Relaxed structures: InSr on amorphous SiO2

The learned potential PET-MAD made the oxide and the electrode by melting and quenching. DFT then relaxed the atoms toward forces of 0.1 eV/Å.

A periodic stack of oxide and electrode (In15O68Si34Sr15), relaxed in r2SCAN:
132
Lattice="10.5 0 0 0 10.5 0 0 0 26.0254" pbc="T T T"
O 5.242 1.545 0.128
Si 9.668 7.585 0.999
O 8.212 8.298 1.073
O 3.24 0.351 1.224
Si 6.735 8.923 1.182
Si 5.835 1.393 1.624
O 0.144 8.702 1.608
O 6.62 10.481 1.733
O 9.971 6.194 1.815
O 6.517 2.802 2.147
O 6.009 7.911 2.182
O 1.114 0.446 2.379
Si 2.688 0.817 2.729
O 4.566 1.708 2.738
O 4.324 4.478 2.73
O 1.996 5.888 2.687
Si 0.166 9.757 2.813
Si 0.422 5.642 3.044
Si 5.238 3.212 3.136
O 9.213 10.386 3.259
O 0.335 4.055 3.387
O 2.24 2.217 3.532
Si 3.368 5.595 3.502
O 4.139 7.007 3.61
Si 5.672 7.475 3.67
O 3.236 10.208 3.81
O 0.729 9.027 4.14
Si 0.951 2.863 4.317
O 6.542 6.266 4.343
O 10.441 6.415 4.367
O 10.084 1.981 4.644
O 5.972 8.747 4.643
Si 9.081 0.684 4.675
O 5.677 3.299 4.662
O 7.498 0.936 4.991
O 3.098 5.087 4.988
Si 3.426 10.222 5.416
O 4.667 0.807 5.613
Si 0.591 9.416 5.705
O 1.561 3.259 5.798
Si 7 6.252 5.922
Si 10.076 6.592 5.93
O 9.712 10.273 5.88
O 8.473 6.862 6.014
Si 6.252 0.845 6.062
O 1.914 10.324 6.063
Si 5.599 8.69 6.24
O 3.993 8.906 6.215
Si 5.727 3.546 6.265
O 0.391 7.976 6.449
Si 2.702 4.44 6.478
O 6.769 4.763 6.504
O 6.025 7.246 6.793
O 6.394 2.205 6.936
O 4.244 3.716 6.877
O 10.497 5.439 6.904
O 6.414 9.949 6.926
Sr 10.437 3.204 7.83
Sr 1.38 6.812 8.545
Sr 3.985 3.827 9.756
In 0.554 10.328 9.82
Sr 7.608 10.256 9.878
In 8.79 5.395 10.032
In 3.522 9.329 10.326
In 0.945 4.197 10.863
In 7.04 3.527 11.208
In 9.986 7.912 11.164
In 2.309 1.409 11.382
Sr 5.928 7.029 11.611
In 2.322 6.652 11.766
Sr 9.604 1.882 12.675
Sr 5.423 0.705 13.103
In 8.325 9.274 13.186
Sr 9.547 5.759 13.609
Sr 1.534 9.426 13.738
Sr 2.628 3.67 13.802
In 5.996 4.39 13.9
In 3.82 6.937 14.5
In 6.772 7.248 14.922
In 0.034 3.501 16.057
In 5.536 1.985 16.27
Sr 8.73 0.359 16.437
In 4.234 4.647 16.672
Sr 7.564 4.598 17.044
Sr 1.477 6.3 17.148
Sr 5.484 9.116 17.323
Sr 2.3 1.947 17.808
O 7.705 9.821 18.388
Si 0.558 9.014 18.574
O 0.797 0.117 19.178
O 7.263 7.445 19.32
O 1.967 8.331 19.338
Si 8.182 8.852 19.546
O 9.781 8.521 19.573
O 4.667 7.987 19.816
O 2.995 6.027 19.909
O 5.574 5.468 20.031
Si 5.992 7.038 20.22
Si 3.082 7.633 20.232
O 1.395 2.2 20.426
O 3.571 3.582 20.593
Si 0.849 0.672 20.684
Si 4.118 5.099 20.658
O 7.776 9.297 21.093
Si 2.213 3.204 21.409
O 10.059 0.541 21.706
O 1.349 4.52 21.824
O 6.346 7.267 21.78
O 2.923 7.787 21.844
O 1.809 10.367 21.769
O 4.205 5.564 22.225
Si 7.191 8.522 22.383
O 2.594 2.437 22.768
Si 0.562 10.367 22.869
Si 3.474 6.79 23.02
O 10.303 6.15 23.235
Si 1.055 5.118 23.328
O 6.15 9.418 23.256
O 8.336 7.928 23.367
O 0.224 8.906 23.452
O 2.282 6.056 23.84
Si 9.833 7.589 23.866
O 0.771 0.994 24.03
Si 1.721 2.324 24.136
O 4.354 7.652 24.06
O 0.931 3.764 24.268
Si 5.11 9.04 24.451
O 4.005 10.21 24.732
O 2.773 2.054 25.319
O 9.947 7.359 25.454
Si 3.776 0.891 25.833
O 5.985 8.84 25.788
